Relaxed point defects in Be2SeS (P-4m2)

Each is one defect in a periodic cell, named by the atoms that it adds and removes. Nearby atoms may have rearranged, and its site needn't be the most stable one. Unless it was free, the lattice is the bulk crystal's, which may come from another functional.

One S vacancy (Be32S15Se16, charge +2), relaxed in r2SCAN:
63
Lattice="-7.0941 -7.0941 0 7.0941 -7.0941 0 0 -7.0941 10.0265" pbc="T T T"
Se 0.011 -10.625 0.005
Se 3.538 -10.626 0.005
Se -3.556 -7.107 0.004
Se 0.004 -7.099 0.001
Se 3.544 -7.098 0
Se 0.001 -3.541 0
Se 0.008 -0.013 0.006
Be -0.497 -12.413 1.008
Be -3.053 -5.32 1.007
Be -3.523 -8.882 1.327
Be -0.027 -8.851 1.33
Be 3.573 -8.851 1.328
Be 0.046 -5.32 1.307
Be 3.499 -5.319 1.307
Be -0.026 -1.788 1.328
S -1.822 -12.414 2.52
S -5.32 -8.912 2.495
S -1.774 -8.866 2.507
S 5.322 -8.867 2.507
S 1.774 -8.821 2.494
S -1.725 -5.32 2.519
S 1.774 -5.32 2.507
Be -1.792 -14.213 3.681
Be -5.321 -10.686 3.704
Be -1.793 -10.615 3.681
Be 5.338 -10.615 3.681
Be -1.757 -7.118 3.681
Be 1.772 -7.048 3.704
Be 1.774 -14.677 4.002
Be 1.773 -10.151 4.002
Se -3.541 -14.186 5.015
Se -0.016 -14.178 5.009
Se -0.017 -10.651 5.01
Se -3.541 -10.643 5.016
Se 3.565 -10.649 5.009
Se 7.091 -10.644 5.015
Se -3.529 -7.083 5.01
Se -0.005 -7.089 5.015
Be -0.009 -15.978 6.349
Be -3.538 -12.415 6.334
Be -0.009 -8.85 6.349
Be -0.012 -5.319 6.334
Be 0.026 -12.414 6.362
Be 3.518 -12.413 6.361
Be -3.539 -8.884 6.35
Be 3.556 -8.85 6.351
S -1.772 -15.961 7.52
S 1.774 -15.97 7.524
S -5.321 -12.415 7.509
S -1.763 -12.414 7.518
S 1.773 -12.413 7.533
S 5.311 -12.414 7.518
S -1.772 -8.866 7.52
S 1.774 -8.857 7.523
Be 1.773 -17.762 8.674
Be -1.791 -17.725 8.687
Be -5.323 -14.16 8.676
Be -1.756 -14.197 8.687
Be 1.773 -14.197 8.703
Be 5.302 -14.196 8.687
Be -1.757 -10.631 8.685
Be 1.771 -10.629 8.704
Se -3.549 -17.729 10.025

One S vacancy (Be32S15Se16, charge +1, atomic moments summing to 0.3 μB), relaxed in r2SCAN:
63
Lattice="-7.0941 -7.0941 0 7.0941 -7.0941 0 0 -7.0941 10.0265" pbc="T T T"
Se 0.012 -10.637 0.014
Se 3.535 -10.64 0.016
Se -7.082 -7.096 0.014
Se -3.559 -7.093 0.016
Se -0.001 -7.094 0
Se 0 -3.546 0
Be -0.252 -12.414 1.182
Be -3.31 -5.319 1.193
Be -3.535 -8.877 1.322
Be -0.014 -8.856 1.324
Be 3.559 -8.857 1.322
Be 0.022 -5.32 1.316
Be 3.523 -5.32 1.313
Be -0.014 -1.783 1.323
S -1.797 -12.414 2.517
S -5.32 -8.887 2.496
S -1.773 -8.866 2.507
S 5.321 -8.867 2.507
S 1.774 -8.847 2.496
S -1.749 -5.319 2.519
S 1.775 -5.32 2.507
Be -1.785 -14.201 3.688
Be -5.321 -10.659 3.697
Be -1.785 -10.626 3.688
Be 5.33 -10.627 3.688
Be -1.764 -7.106 3.688
Be 1.773 -7.074 3.697
Be 1.775 -14.417 3.815
Be 1.775 -10.411 3.815
Se 0 -17.733 5.016
Se -3.545 -14.189 5.016
Se 0 -14.173 4.998
Se 0 -10.655 4.998
Se 3.55 -10.652 5.001
Se -3.545 -10.639 5.016
Se -3.544 -7.082 5.001
Se 0 -7.095 5.016
Be -0.001 -15.962 6.334
Be -3.542 -12.414 6.333
Be 0.011 -12.414 6.345
Be 3.532 -12.414 6.344
Be -3.541 -8.871 6.339
Be -0.001 -8.866 6.334
Be 3.553 -8.863 6.339
Be -0.006 -5.32 6.333
S -1.772 -15.956 7.521
S 1.775 -15.964 7.52
S -5.32 -12.414 7.518
S -1.77 -12.414 7.523
S 1.773 -12.414 7.524
S 5.317 -12.414 7.521
S -1.772 -8.872 7.521
S 1.775 -8.863 7.52
Be -1.779 -17.731 8.698
Be 1.773 -17.748 8.692
Be -5.322 -14.174 8.691
Be -1.772 -14.19 8.701
Be 1.771 -14.193 8.704
Be 5.315 -14.191 8.698
Be -1.771 -10.638 8.701
Be 1.772 -10.635 8.704
Se -3.546 -17.734 10.025
Se 3.548 -14.188 10.025

One Se vacancy (Be32S16Se15, charge +2), relaxed in r2SCAN:
63
Lattice="-7.0941 -7.0941 0 7.0941 -7.0941 0 0 -7.0941 10.0265" pbc="T T T"
Se -3.545 -10.639 -0.001
Se -3.595 -7.093 0.015
Se 3.595 -7.092 0.017
Se -3.546 -3.547 0
Be -3.543 -8.889 1.312
Be 0 -8.861 1.316
Be 3.543 -8.889 1.312
Be -3.543 -5.297 1.312
Be 0 -5.324 1.316
Be 3.543 -5.295 1.312
Be 0.001 -12.065 1.607
Be 0.001 -2.121 1.606
S -1.776 -12.424 2.52
S 1.779 -12.424 2.52
S -5.315 -8.856 2.519
S -1.776 -8.868 2.494
S 1.78 -8.869 2.495
S 5.318 -8.857 2.519
S -1.776 -5.318 2.494
S 1.78 -5.317 2.495
Be -1.754 -14.187 3.733
Be 1.75 -14.187 3.734
Be -5.314 -10.667 3.71
Be 5.316 -10.667 3.708
Be -1.779 -10.613 3.708
Be 1.78 -10.613 3.71
Be -1.78 -7.093 3.675
Be 1.78 -7.093 3.675
Se -3.543 -14.187 5.009
Se -0.001 -14.186 5.042
Se -7.092 -10.642 5.016
Se -3.545 -10.641 5.012
Se 0.002 -10.639 5.016
Se 3.549 -10.639 5.013
Se -3.549 -7.093 5.008
Se 0.001 -7.093 4.983
Be 0 -15.966 6.345
Be -3.52 -12.407 6.31
Be 0 -12.407 6.346
Be 3.52 -12.408 6.31
Be -3.575 -8.872 6.31
Be 3.574 -8.873 6.31
Be 0 -8.845 6.286
Be 0 -5.34 6.287
S -1.775 -15.965 7.53
S 1.777 -15.966 7.529
S -5.329 -12.41 7.506
S -1.775 -12.409 7.53
S 1.778 -12.407 7.529
S 5.332 -12.409 7.505
S -1.763 -8.87 7.505
S 1.764 -8.869 7.506
Be -4.975 -14.187 8.416
Be 4.967 -14.187 8.414
Be -1.797 -17.73 8.708
Be 1.797 -17.73 8.708
Be -1.768 -14.187 8.704
Be 1.768 -14.187 8.701
Be -1.799 -10.643 8.708
Be 1.798 -10.643 8.708
Se 0.002 -17.782 10.008
Se 0.004 -14.187 10.025
Se 0.001 -10.592 10.006

One Se vacancy (Be32S16Se15, charge -2), loosely relaxed in r2SCAN:
63
Lattice="-7.0941 -7.0941 0 7.0941 -7.0941 0 0 -7.0941 10.0265" pbc="T T T"
Se 0.001 -10.799 0.032
Se -0.001 -3.383 0.033
Be 0 -8.94 1.285
Be -3.575 -8.836 1.299
Be 3.579 -8.834 1.297
Be -3.575 -5.351 1.298
Be 3.579 -5.351 1.298
Be 0 -5.245 1.284
Be 0.012 -13.063 1.434
Be 0.013 -1.124 1.432
S -1.788 -12.43 2.529
S 1.798 -12.423 2.528
S -5.296 -8.857 2.528
S -1.775 -8.868 2.483
S 1.78 -8.863 2.484
S 5.304 -8.851 2.53
S -1.775 -5.318 2.483
S 1.779 -5.322 2.484
Be -1.8 -14.188 3.693
Be 1.791 -14.187 3.684
Be -1.782 -10.651 3.666
Be -5.31 -10.632 3.664
Be 1.784 -10.648 3.664
Be 5.311 -10.629 3.666
Be -1.77 -7.093 3.673
Be 1.765 -7.093 3.675
Se -0.001 -14.187 5.019
Se 0.003 -10.66 4.986
Se -7.092 -10.62 4.986
Se -3.545 -10.637 5.015
Se 3.549 -10.642 5.015
Se -3.53 -7.093 5.034
Se -0.002 -7.092 5.001
Se 3.529 -7.093 5.036
Be 0.002 -15.952 6.344
Be 0.001 -12.422 6.345
Be -0.003 -8.893 6.321
Be -0.003 -5.292 6.32
Be -3.565 -12.409 6.354
Be 3.563 -12.408 6.357
Be -3.531 -8.872 6.357
Be 3.53 -8.871 6.354
S -1.773 -15.961 7.538
S 1.778 -15.96 7.539
S -5.346 -12.399 7.499
S -1.774 -12.412 7.538
S 1.779 -12.412 7.539
S 5.34 -12.392 7.494
S -1.754 -8.888 7.494
S 1.747 -8.881 7.498
Be -5.966 -14.187 8.622
Be 5.934 -14.187 8.629
Be -1.74 -17.76 8.716
Be 1.738 -17.759 8.719
Be -1.851 -14.187 8.736
Be 1.855 -14.186 8.734
Be -1.741 -10.613 8.717
Be 1.737 -10.614 8.72
Se -3.715 -14.188 9.987
Se 0.003 -14.187 10.019
Se 3.728 -14.186 9.985
Se -3.545 -10.641 10.024
Se 3.549 -10.639 10.022

One Se vacancy (Be32S16Se15, charge -3, atomic moments summing to 0.3 μB), loosely relaxed in r2SCAN:
63
Lattice="-7.0941 -7.0941 0 7.0941 -7.0941 0 0 -7.0941 10.0265" pbc="T T T"
Se 0.002 -10.767 0.016
Se 0 -3.418 0.017
Be 0.002 -8.928 1.275
Be -3.562 -8.842 1.303
Be 3.567 -8.844 1.304
Be -3.562 -5.344 1.303
Be 0.002 -5.258 1.274
Be 3.567 -5.341 1.304
Be 0.011 -13.116 1.501
Be -7.084 -8.165 1.501
S -1.792 -12.413 2.523
S 1.805 -12.409 2.524
S -5.289 -8.87 2.524
S -1.765 -8.868 2.488
S 1.775 -8.865 2.489
S 5.302 -8.867 2.523
S -1.764 -5.318 2.487
S 1.775 -5.321 2.489
Be -1.748 -14.187 3.647
Be 1.752 -14.187 3.651
Be -5.311 -10.635 3.664
Be -1.781 -10.649 3.667
Be 1.783 -10.645 3.664
Be 5.313 -10.631 3.667
Be -1.763 -7.092 3.666
Be 1.767 -7.093 3.671
Se -3.549 -14.187 5.023
Se 0.002 -14.187 5.03
Se -7.091 -10.631 5
Se -3.545 -10.642 5.014
Se 0.003 -10.649 5
Se 3.549 -10.637 5.014
Se -3.536 -7.093 5.022
Se 0.002 -7.093 4.994
Be -0.001 -15.948 6.349
Be -0.001 -12.425 6.349
Be -3.569 -12.409 6.357
Be 3.556 -12.405 6.351
Be -3.539 -8.874 6.352
Be -0.004 -8.853 6.359
Be 3.525 -8.871 6.358
Be -0.004 -5.333 6.359
S -1.776 -15.954 7.532
S 1.78 -15.953 7.537
S -5.337 -12.395 7.51
S -1.776 -12.42 7.532
S 1.781 -12.421 7.537
S 5.321 -12.377 7.495
S -1.773 -8.903 7.495
S 1.757 -8.885 7.51
Be 5.971 -14.187 8.542
Be -6.052 -14.187 8.568
Be -1.746 -17.742 8.713
Be 1.746 -17.748 8.712
Be -1.835 -14.187 8.736
Be 1.85 -14.187 8.746
Be -1.747 -10.631 8.713
Be 1.745 -10.626 8.713
Se -3.544 -17.733 10.022
Se -3.67 -14.188 10.008
Se 0.005 -14.188 10.019
Se 3.702 -14.186 10.003
Se -3.544 -10.641 10.023

One Be vacancy (Be31S16Se16, charge -2), loosely relaxed in r2SCAN:
63
Lattice="-7.0941 -7.0941 0 7.0941 -7.0941 0 0 -7.0941 10.0265" pbc="T T T"
Se 0.002 -14.161 -0.001
Se 0.001 -10.663 -0.001
Be -3.548 -8.868 1.309
Be -0.001 -8.921 1.26
Be 3.547 -8.867 1.309
Be -0.001 -5.322 1.32
Be -0.002 -1.718 1.257
Be -3.566 -5.32 1.364
Be 3.565 -5.32 1.366
S -1.858 -12.414 2.536
S 1.859 -12.415 2.533
S -5.32 -8.861 2.496
S -1.774 -8.874 2.498
S 1.776 -8.873 2.498
S 5.32 -8.861 2.497
S -1.748 -5.32 2.51
S 1.749 -5.319 2.51
Be -1.802 -14.128 3.654
Be 1.799 -14.128 3.653
Be -1.802 -10.7 3.655
Be 1.8 -10.701 3.653
Be -5.324 -10.627 3.68
Be 5.32 -10.628 3.68
Be -1.774 -7.106 3.68
Be 1.771 -7.106 3.68
Se 0.001 -17.728 5.014
Se 0.001 -14.176 4.99
Se 0.002 -10.652 4.989
Se -3.562 -10.635 5.024
Se 3.561 -10.633 5.025
Se -3.533 -7.101 5.024
Se 0.001 -7.101 5.013
Se 3.533 -7.1 5.024
Be -0.001 -15.936 6.322
Be -3.572 -12.414 6.334
Be -0.001 -12.414 6.311
Be 3.571 -12.414 6.333
Be -3.548 -8.868 6.337
Be -0.001 -8.893 6.321
Be 3.546 -8.867 6.337
Be -0.002 -5.32 6.341
S -1.774 -15.946 7.511
S 1.775 -15.946 7.509
S -5.329 -12.413 7.522
S -1.776 -12.414 7.513
S 1.778 -12.415 7.511
S 5.33 -12.414 7.524
S -1.773 -8.882 7.51
S 1.775 -8.883 7.509
Be -1.713 -17.716 8.735
Be 1.712 -17.715 8.733
Be -5.382 -14.207 8.733
Be -1.781 -14.188 8.706
Be 1.78 -14.189 8.705
Be 5.382 -14.207 8.735
Be -1.78 -10.64 8.706
Be 1.779 -10.641 8.705
Se -3.549 -14.184 10.022
Se 0.001 -14.18 10.021
Se 3.55 -14.183 10.022
Se 0.002 -10.652 10.023
Se -3.548 -10.644 10.021
Se 3.549 -10.646 10.022

One interstitial S atom (Be32S17Se16, charge -2), loosely relaxed in r2SCAN:
65
Lattice="-7.0941 -7.0941 0 7.0941 -7.0941 0 0 -7.0941 10.0265" pbc="T T T"
Se -3.581 -10.599 0.013
Se 3.564 -7.122 0.003
Se -3.579 -3.634 0.01
Se -7.026 -7.097 0.064
Be -3.33 -5.636 1.096
Be -0.046 -8.855 1.299
Be 3.506 -8.918 1.315
Be 0.028 -5.346 1.276
Be 3.506 -5.324 1.297
Be -0.016 -1.882 1.349
Be -0.062 -12.33 1.384
Be -3.764 -8.897 1.595
S -4.396 -7.059 1.963
S -1.862 -12.412 2.507
S -1.773 -8.908 2.533
S 5.262 -8.894 2.496
S 1.732 -8.771 2.492
S 1.765 -5.465 2.483
S -1.69 -5.338 2.462
S -5.556 -9.4 2.582
S 1.423 -11.918 2.703
Be -1.782 -14.195 3.664
Be 1.838 -13.699 3.666
Be -5.427 -10.935 3.749
Be 5.281 -10.673 3.658
Be -1.802 -10.642 3.711
Be -1.811 -7.1 3.671
Be 1.752 -7.112 3.704
Be 1.629 -10.352 3.816
Se 0.038 -14.179 4.932
Se -3.593 -10.648 5.019
Se 3.513 -10.62 5.014
Se -0.027 -7.094 5.039
Se 3.546 -7.095 5.016
Se -0.072 -3.644 5.038
Se 3.563 -14.126 5.079
Se -0.088 -10.53 5.112
Be 0.058 -15.995 6.218
Be -3.546 -12.404 6.319
Be 0.035 -12.381 6.253
Be 3.561 -8.868 6.321
Be -3.57 -8.843 6.327
Be 3.566 -12.389 6.374
Be -0.065 -8.821 6.409
Be -0.06 -5.34 6.377
S -1.683 -16.011 7.374
S -1.705 -12.352 7.382
S 1.774 -15.972 7.501
S -5.353 -12.401 7.49
S 1.78 -12.408 7.51
S 1.756 -8.871 7.501
S 5.311 -12.412 7.589
S -1.813 -8.832 7.57
Be -1.584 -14.178 8.388
Be 1.757 -17.755 8.702
Be -1.799 -17.69 8.702
Be -5.253 -14.176 8.661
Be 1.808 -14.194 8.683
Be -1.816 -10.662 8.673
Be 1.76 -10.631 8.704
Be 5.368 -14.183 8.78
Se -3.287 -14.225 9.505
Se 0.025 -14.198 9.948
Se -0.041 -17.705 9.999
Se -0.052 -10.68 9.959

One interstitial S atom (Be32S17Se16, charge -1, atomic moments summing to 0.6 μB), loosely relaxed in r2SCAN:
65
Lattice="-7.0941 -7.0941 0 7.0941 -7.0941 0 0 -7.0941 10.0265" pbc="T T T"
Se 0.032 -14.167 0.037
Se -3.575 -3.611 0.036
Be -3.222 -5.504 1.153
Be -0.24 -12.285 1.268
Be -0.031 -8.851 1.281
Be 3.526 -8.884 1.315
Be 0.05 -5.338 1.286
Be 3.468 -5.312 1.282
Be -0.004 -1.807 1.339
Be -3.626 -8.695 1.364
S -4.597 -6.533 2.123
S -1.946 -12.406 2.489
S -1.785 -8.857 2.495
S 5.299 -8.878 2.495
S 1.749 -8.753 2.481
S 1.759 -5.391 2.486
S -1.636 -5.336 2.498
S -5.39 -9.184 2.563
S 1.104 -11.901 2.66
Be -1.772 -14.184 3.658
Be -5.355 -10.829 3.726
Be 5.313 -10.657 3.661
Be -1.813 -10.631 3.686
Be -1.755 -7.114 3.697
Be 1.77 -7.079 3.691
Be 1.901 -14.552 3.772
Be 1.656 -10.389 3.754
Se 0.047 -14.2 4.957
Se -3.568 -10.678 5.038
Se 3.508 -10.677 4.956
Se 0.009 -7.093 5.042
Se 3.555 -7.113 5.001
Se -0.027 -3.606 5.016
Se -0.086 -10.528 5.104
Se -3.478 -7.175 5.104
Be 0.026 -15.991 6.261
Be -3.533 -12.443 6.328
Be 0.034 -12.389 6.264
Be 3.533 -12.44 6.318
Be 3.54 -8.902 6.279
Be -3.52 -8.919 6.392
Be -0.05 -8.826 6.414
Be -0.031 -5.335 6.357
S -1.741 -16.02 7.381
S 1.778 -15.993 7.511
S -5.325 -12.424 7.508
S -1.726 -12.41 7.451
S 1.778 -12.42 7.493
S 5.298 -12.435 7.528
S 1.771 -8.87 7.503
S -1.785 -8.877 7.604
Be -1.631 -14.246 8.484
Be -1.832 -17.715 8.644
Be 1.75 -17.767 8.708
Be -5.282 -14.185 8.689
Be 1.803 -14.207 8.668
Be 5.344 -14.195 8.75
Be -1.79 -10.675 8.721
Be 1.772 -10.639 8.685
Se -3.338 -14.265 9.71
Se -0.084 -17.678 9.929
Se 0.034 -14.19 9.958
Se 3.548 -14.2 10.015
Se -0.006 -10.656 10.006
Se 3.514 -10.61 10.011

One interstitial Se atom (Be32S16Se17, charge -2), loosely relaxed in r2SCAN:
65
Lattice="-7.0941 -7.0941 0 7.0941 -7.0941 0 0 -7.0941 10.0265" pbc="T T T"
Se -3.581 -10.61 0.009
Se 3.558 -7.124 0.003
Se -3.576 -3.621 0
Se -7.04 -7.096 0.05
Be -3.245 -5.598 1.019
Be -0.045 -8.859 1.301
Be 3.511 -8.915 1.319
Be 0.044 -5.348 1.275
Be 3.509 -5.334 1.301
Be -0.019 -1.887 1.344
Be -0.071 -12.332 1.388
Be -3.758 -8.997 1.61
Se -4.432 -7.049 1.938
S -1.867 -12.417 2.515
S -1.768 -8.926 2.537
S 5.266 -8.893 2.499
S 1.735 -8.769 2.488
S 1.774 -5.483 2.481
S -1.672 -5.332 2.452
S -5.569 -9.457 2.577
S 1.375 -11.891 2.742
Be -1.788 -14.196 3.669
Be 1.799 -13.638 3.747
Be 5.285 -10.672 3.656
Be -1.794 -10.647 3.724
Be -1.833 -7.101 3.656
Be 1.747 -7.119 3.707
Be -5.43 -10.969 3.761
Be 1.624 -10.324 3.833
Se 0.025 -14.18 4.951
Se -3.595 -10.65 5.022
Se 3.514 -10.616 5.014
Se -0.038 -7.092 5.034
Se 3.54 -7.094 5.018
Se -0.074 -3.654 5.043
Se 3.558 -14.116 5.092
Se -0.087 -10.516 5.131
Be 0.06 -16.006 6.219
Be -3.545 -12.403 6.322
Be 0.036 -12.371 6.26
Be 3.567 -8.866 6.321
Be -3.572 -8.843 6.327
Be 3.572 -12.38 6.381
Be -0.071 -8.808 6.416
Be -0.068 -5.346 6.379
S -1.674 -16.017 7.371
S -1.7 -12.336 7.378
S 1.774 -15.975 7.497
S -5.355 -12.398 7.486
S 1.782 -12.405 7.51
S 1.758 -8.868 7.498
S 5.309 -12.409 7.596
S -1.819 -8.826 7.569
Be -1.553 -14.173 8.359
Be 1.753 -17.757 8.697
Be -1.792 -17.688 8.703
Be -5.25 -14.172 8.654
Be 1.81 -14.196 8.68
Be -1.809 -10.652 8.67
Be 1.758 -10.627 8.697
Be 5.358 -14.182 8.778
Se -3.261 -14.207 9.453
Se 0.034 -14.201 9.946
Se -0.037 -17.708 10.001
Se -0.046 -10.682 9.954

One interstitial Se atom (Be32S16Se17, charge -1, atomic moments summing to 0.7 μB), loosely relaxed in r2SCAN:
65
Lattice="-7.0941 -7.0941 0 7.0941 -7.0941 0 0 -7.0941 10.0265" pbc="T T T"
Se -7.08 -7.105 0.02
Se -3.563 -3.608 0.004
Be -3.154 -5.503 1.037
Be -0.038 -8.862 1.303
Be 3.534 -8.905 1.319
Be 0.071 -5.345 1.266
Be 3.491 -5.346 1.283
Be 0.004 -1.871 1.314
Be -0.156 -12.363 1.353
Be -3.658 -8.838 1.355
Se -4.564 -6.7 1.984
S -1.912 -12.418 2.507
S -5.435 -9.313 2.462
S -1.803 -8.87 2.497
S 5.295 -8.887 2.491
S 1.748 -8.792 2.49
S 1.778 -5.451 2.477
S -1.629 -5.324 2.464
S 1.193 -11.962 2.865
Be -1.805 -14.199 3.667
Be -5.365 -10.859 3.676
Be 5.322 -10.654 3.653
Be -1.824 -10.625 3.698
Be -1.802 -7.087 3.67
Be 1.753 -7.112 3.694
Be 1.756 -13.687 3.922
Be 1.683 -10.334 3.85
Se -0.032 -14.21 5.014
Se -3.589 -10.654 5.016
Se 3.542 -10.637 5.002
Se -0.023 -7.097 5.026
Se 3.532 -7.11 5.015
Se -0.016 -3.62 4.998
Se 3.569 -14.149 5.098
Se -0.102 -10.527 5.129
Be 0.049 -16.029 6.258
Be -3.552 -12.42 6.314
Be -0.007 -12.388 6.301
Be -3.572 -8.872 6.338
Be 3.562 -8.882 6.318
Be -0.03 -5.338 6.343
Be 3.572 -12.397 6.376
Be -0.066 -8.81 6.413
S -1.697 -16.047 7.398
S -1.754 -12.401 7.448
S 1.773 -15.997 7.51
S -5.334 -12.424 7.501
S 1.773 -12.423 7.497
S 1.762 -8.877 7.499
S 5.332 -12.428 7.553
S -1.819 -8.851 7.56
Be -1.586 -14.255 8.452
Be 1.758 -17.776 8.705
Be -1.781 -17.742 8.686
Be -5.283 -14.196 8.671
Be 1.808 -14.211 8.672
Be 5.338 -14.201 8.74
Be -1.802 -10.661 8.676
Be 1.765 -10.65 8.681
Se -3.304 -14.31 9.629
Se -0.029 -17.727 10.011
Se 0.043 -14.214 9.957
Se 3.555 -14.225 10.016
Se -0.033 -10.685 9.95
Se 3.535 -10.656 9.991

One interstitial Be atom (Be33S16Se16, charge +2), loosely relaxed in r2SCAN:
65
Lattice="-7.0941 -7.0941 0 7.0941 -7.0941 0 0 -7.0941 10.0265" pbc="T T T"
Se -0.01 -10.633 0.001
Se 3.537 -10.633 0.003
Se -3.541 -7.098 0.005
Se -0.01 -7.096 0.007
Se 3.538 -7.095 0.008
Se 7.068 -7.096 0.004
Se -0.01 -3.557 0.002
Se 3.537 -3.559 0.002
Be -0.104 -12.352 1.32
Be -3.469 -8.935 1.325
Be -0.012 -8.868 1.323
Be 3.536 -8.867 1.323
Be -5.33 -7.081 1.282
Be -3.465 -5.258 1.322
Be -0.011 -5.323 1.322
Be 3.535 -5.323 1.324
Be -0.102 -1.839 1.322
S 1.765 -12.476 2.487
S -1.798 -12.416 2.523
S -1.767 -8.869 2.525
S 1.763 -8.857 2.503
S 5.296 -8.868 2.524
S -5.329 -8.81 2.486
S -1.767 -5.322 2.524
S 1.763 -5.331 2.503
Be -1.792 -14.189 3.708
Be -1.785 -10.642 3.698
Be 5.31 -10.642 3.698
Be -1.776 -7.095 3.708
Be 1.763 -7.093 3.704
Be 1.765 -14.193 3.828
Be -5.331 -10.789 3.783
Be 1.762 -10.486 3.788
Se -0.025 -14.19 5.039
Se 3.556 -14.189 5.041
Se -3.552 -10.638 5.02
Se -0.015 -10.646 5.019
Se 3.543 -10.646 5.019
Se 7.081 -10.638 5.019
Se -0.007 -7.095 5.019
Se 3.536 -7.096 5.019
Be 0.002 -15.968 6.347
Be -3.554 -12.424 6.33
Be 0.002 -12.411 6.347
Be 3.522 -12.41 6.347
Be -3.572 -8.874 6.347
Be -0.014 -8.861 6.329
Be 3.54 -8.861 6.331
Be -0.013 -5.328 6.329
S -1.782 -15.969 7.521
S 1.764 -15.965 7.532
S -5.331 -12.41 7.518
S -1.782 -12.408 7.521
S 1.763 -12.414 7.532
S 5.311 -12.408 7.521
S -1.783 -8.875 7.522
S 1.763 -8.876 7.518
Be -5.332 -14.191 8.61
Be -1.664 -14.188 8.61
Be 5.187 -14.187 8.608
Be -1.786 -17.736 8.711
Be 1.762 -17.735 8.706
Be 1.763 -14.19 8.703
Be -1.786 -10.642 8.712
Be 1.762 -10.645 8.706

S in place of one Be atom (Be31S17Se16, charge -2), loosely relaxed in r2SCAN:
64
Lattice="-7.0941 -7.0941 0 7.0941 -7.0941 0 0 -7.0941 10.0265" pbc="T T T"
Be 3.22 -5.339 1.09
Be 0.03 -8.915 1.225
Be 0.03 -1.714 1.237
Be -3.523 -8.877 1.305
Be 3.564 -8.861 1.295
Be -3.51 -5.311 1.33
Be -0.079 -5.32 1.278
S -0.66 -12.334 2.463
S -5.291 -8.855 2.49
S -1.727 -8.904 2.469
S 1.802 -8.872 2.488
S 5.353 -8.834 2.47
S -1.755 -5.319 2.5
S 1.602 -5.323 2.471
S 2.005 -12.395 2.611
S -2.682 -12.482 2.658
Be -1.736 -14.114 3.627
Be -1.572 -10.759 3.577
Be 1.837 -14.15 3.693
Be 1.862 -10.655 3.711
Be -5.281 -10.622 3.68
Be 5.359 -10.611 3.67
Be -1.745 -7.126 3.666
Be 1.787 -7.113 3.681
Se 0.035 -14.2 5.034
Se -7.059 -10.627 5.001
Se -3.504 -10.609 5.035
Se 3.625 -10.617 5.037
Se -3.488 -7.113 5.022
Se 0.019 -7.1 5.008
Se 0.082 -10.605 5.072
Se 3.543 -7.14 5.068
Be 0.024 -15.951 6.333
Be -3.548 -12.406 6.311
Be 0.03 -12.413 6.322
Be 3.6 -12.417 6.314
Be -3.52 -8.873 6.335
Be 0.031 -5.315 6.321
Be 0.033 -8.859 6.357
Be 3.563 -8.871 6.366
S 1.8 -15.951 7.477
S -1.755 -15.946 7.507
S -5.297 -12.411 7.499
S -1.755 -12.411 7.504
S 1.807 -12.414 7.497
S 5.357 -12.413 7.499
S -1.752 -8.875 7.506
S 1.798 -8.869 7.517
Be 1.77 -14.207 8.646
Be -1.688 -17.718 8.688
Be 1.764 -17.706 8.671
Be -5.339 -14.198 8.703
Be -1.766 -14.186 8.687
Be 5.402 -14.201 8.691
Be -1.761 -10.635 8.685
Be 1.776 -10.627 8.669
Se 0.052 -17.708 9.929
Se 3.533 -14.224 9.932
Se -3.525 -14.183 10.018
Se 0.009 -14.178 9.992
Se -3.526 -10.641 10.005
Se 0.008 -10.641 10.002
Se 3.548 -10.621 9.956
Se 0.033 -7.093 9.963

S in place of one Be atom (Be31S17Se16, charge -4), loosely relaxed in r2SCAN:
64
Lattice="-7.0941 -7.0941 0 7.0941 -7.0941 0 0 -7.0941 10.0265" pbc="T T T"
Se -3.586 -7.082 0.006
Se -0.003 -7.113 0.001
Se 0.002 -3.535 0
Se 0.004 -10.74 0.064
Be -3.54 -8.896 1.323
Be 0 -8.946 1.281
Be 3.536 -8.889 1.321
Be -3.408 -5.252 1.332
Be 0.004 -5.318 1.287
Be 3.403 -5.259 1.33
Be 0.005 -1.365 1.436
S 0.049 -13.735 2.301
S -5.208 -9.007 2.522
S 5.217 -8.987 2.513
S -1.764 -8.829 2.502
S 1.765 -8.824 2.505
S 1.67 -5.356 2.507
S -1.663 -5.348 2.503
S -2.264 -12.194 2.648
S 2.298 -12.176 2.684
Be -1.542 -14.057 3.47
Be 1.597 -14.07 3.516
Be -5.299 -10.692 3.683
Be 5.298 -10.677 3.681
Be -1.884 -10.577 3.699
Be 1.885 -10.56 3.712
Be -1.789 -7.089 3.701
Be 1.794 -7.093 3.711
Se 0 -17.728 5.03
Se -3.518 -14.191 5.026
Se 3.525 -14.195 5.023
Se -0.002 -10.686 4.97
Se 0 -7.114 5.025
Se -3.604 -10.61 5.086
Se 3.608 -10.592 5.096
Se -0.002 -14.235 5.239
Be -3.551 -12.42 6.314
Be 3.539 -12.414 6.313
Be -3.615 -8.86 6.34
Be -0.006 -8.92 6.302
Be 3.607 -8.846 6.348
Be -0.007 -5.325 6.33
Be -0.004 -12.437 6.383
Be -0.006 -15.976 6.452
S -1.833 -8.941 7.424
S 1.82 -8.932 7.431
S -5.306 -12.397 7.481
S -1.789 -12.416 7.548
S 1.786 -12.415 7.543
S 5.296 -12.4 7.477
S -1.774 -15.98 7.602
S 1.772 -15.98 7.591
Be 5.293 -14.24 8.535
Be -5.322 -14.232 8.557
Be -1.795 -14.196 8.74
Be 1.781 -14.197 8.73
Be -1.754 -10.633 8.701
Be 1.752 -10.631 8.701
Be -1.714 -17.767 8.775
Be 1.715 -17.763 8.771
Se -0.024 -7.233 9.55
Se 3.568 -14.179 10.02
Se -3.526 -10.63 9.987
Se 3.526 -10.632 9.985
